Relaxed structures: Al0.375Ga0.625N/AlN on GaN(0001)

Each layer is strained to the substrate's lattice, and an alloy is one quasirandom cell.

A superlattice of the two layers (Al32Ga16N48), relaxed in r2SCAN:
96
Lattice="6.364 0 0 -3.182 5.5114 0 0 0 29.9338" pbc="T T T"
N 4.811 0.937 0.646
N 0 3.632 0.639
N 3.183 3.677 0.628
N 1.554 0.937 0.65
Ga 3.184 1.836 1.246
Al -0.001 1.841 1.253
Ga -1.586 4.589 1.257
Ga 1.586 4.591 1.253
N 3.185 1.839 3.2
N -0.003 1.882 3.166
N -1.555 4.57 3.225
N 1.555 4.573 3.216
Ga 1.584 0.923 3.792
Ga 4.78 0.919 3.803
Al 0.003 3.67 3.807
Ga 3.179 3.677 3.814
N 1.591 0.921 5.747
N 0.037 3.692 5.721
N 4.774 0.88 5.768
N 3.147 3.692 5.779
Ga -0.001 1.841 6.356
Ga 3.184 1.836 6.37
Ga -1.585 4.591 6.353
Al 1.587 4.592 6.352
N 0.001 1.799 8.313
N 3.182 1.834 8.346
N -1.621 4.614 8.317
N 1.622 4.614 8.26
Al 1.588 0.92 8.884
Al 4.776 0.914 8.873
Ga 0.006 3.675 8.877
Al 3.177 3.679 8.862
N 1.552 0.938 10.785
N 4.811 0.934 10.778
N 0.002 3.636 10.83
N 3.178 3.681 10.758
Al -0.001 1.834 11.398
Ga 3.182 1.837 11.377
Ga -1.594 4.595 11.402
Ga 1.593 4.596 11.408
N 3.182 1.838 13.336
N -0.001 1.876 13.308
N -1.559 4.574 13.368
N 1.558 4.575 13.371
Ga 1.584 0.923 13.949
Al -0.001 3.667 13.943
Ga 4.779 0.924 13.952
Ga 3.182 3.674 13.96
N 1.589 0.921 15.916
N 4.774 0.921 15.917
N -0.001 3.67 15.855
N 3.182 3.672 15.922
Al -1.585 4.589 16.444
Al 1.584 4.589 16.444
Al 0 1.843 16.452
Al 3.181 1.836 16.459
N 0 1.841 18.344
N 3.181 1.836 18.349
N -1.587 4.591 18.339
N 1.586 4.591 18.339
Al 1.59 0.917 18.897
Al 4.773 0.917 18.896
Al 0 3.675 18.902
Al 3.182 3.675 18.893
N 1.59 0.918 20.789
N 4.773 0.918 20.789
N 0 3.674 20.792
N 3.182 3.675 20.787
Al 0 1.836 21.344
Al 3.182 1.837 21.342
Al -1.592 4.592 21.344
Al 1.591 4.593 21.344
N 0 1.836 23.235
N 3.182 1.837 23.234
N -1.592 4.592 23.236
N 1.592 4.592 23.236
Al 1.591 0.918 23.789
Al 4.773 0.918 23.789
Al 0 3.674 23.788
Al 3.182 3.674 23.791
N 1.592 0.918 25.68
N 4.772 0.918 25.68
N 0 3.674 25.679
N 3.182 3.673 25.685
Al 0 1.836 26.231
Al 3.182 1.835 26.238
Al -1.59 4.594 26.235
Al 1.59 4.593 26.235
N 0.001 1.836 28.12
N 3.182 1.834 28.131
N -1.589 4.594 28.128
N 1.589 4.594 28.128
Al 1.587 0.919 28.684
Al 4.777 0.919 28.682
Al 0 3.67 28.677
Al 3.182 3.675 28.673

A superlattice of the two layers (Al32Ga16N48), relaxed in r2SCAN:
96
Lattice="6.364 0 0 -3.182 5.5114 0 0 0 29.9338" pbc="T T T"
N 3.185 1.839 0.634
N 1.555 4.571 0.648
N -0.002 1.879 0.656
N -1.555 4.568 0.657
Ga 1.592 0.918 1.252
Ga 4.773 0.914 1.262
Al 0.004 3.676 1.263
Ga 3.179 3.676 1.263
N 1.594 0.92 3.204
N 4.772 0.879 3.225
N 0.037 3.696 3.177
N 3.148 3.693 3.23
Ga 0 1.841 3.807
Ga 3.184 1.837 3.827
Ga -1.586 4.591 3.81
Al 1.588 4.592 3.81
N 1.623 4.614 5.718
N 0.001 1.798 5.766
N 3.182 1.835 5.802
N -1.621 4.614 5.775
Al 1.589 0.921 6.34
Al 4.777 0.915 6.328
Ga 0.006 3.674 6.331
Al 3.178 3.678 6.319
N 1.553 0.939 8.244
N 4.812 0.936 8.234
N 3.179 3.68 8.215
N 0.002 3.635 8.284
Ga 3.185 1.838 8.836
Al -0.002 1.835 8.857
Ga -1.593 4.594 8.858
Ga 1.593 4.597 8.859
N 3.185 1.839 10.797
N -0.003 1.878 10.768
N -1.559 4.572 10.824
N 1.558 4.575 10.818
Ga 1.584 0.923 11.397
Ga 4.779 0.919 11.408
Al 0.003 3.67 11.4
Ga 3.179 3.677 11.415
N 0.037 3.692 13.313
N 1.589 0.92 13.352
N 4.776 0.879 13.375
N 3.147 3.695 13.38
Ga -0.001 1.846 13.962
Ga 3.183 1.837 13.966
Ga -1.583 4.588 13.956
Al 1.584 4.589 13.955
N 0 1.84 15.927
N 3.181 1.836 15.93
N -1.588 4.592 15.924
N 1.586 4.591 15.867
Al 1.59 0.918 16.467
Al 4.772 0.911 16.455
Al 0.004 3.677 16.463
Al 3.176 3.678 16.453
N 4.773 0.914 18.35
N 3.178 3.677 18.348
N 1.59 0.918 18.357
N 0.002 3.676 18.355
Al -0.001 1.837 18.906
Al 3.182 1.837 18.903
Al -1.592 4.592 18.906
Al 1.591 4.593 18.911
N -0.001 1.837 20.798
N 3.182 1.837 20.796
N -1.592 4.592 20.798
N 1.591 4.593 20.8
Al 1.591 0.918 21.35
Al 4.772 0.919 21.352
Al -0.001 3.674 21.352
Al 3.182 3.673 21.352
N 1.591 0.918 23.242
N 4.772 0.919 23.243
N -0.001 3.674 23.243
N 3.182 3.673 23.243
Al 0 1.836 23.796
Al 3.181 1.837 23.799
Al -1.591 4.593 23.795
Al 1.591 4.592 23.795
N 0 1.836 25.687
N 3.181 1.836 25.692
N -1.592 4.593 25.687
N 1.591 4.592 25.686
Al 1.589 0.917 26.245
Al 4.774 0.917 26.242
Al -0.001 3.673 26.238
Al 3.182 3.676 26.242
N 1.589 0.916 28.139
N 4.775 0.917 28.135
N -0.001 3.674 28.127
N 3.182 3.677 28.135
Al -0.001 1.841 28.692
Al 3.183 1.837 28.68
Al -1.588 4.589 28.691
Al 1.588 4.59 28.686
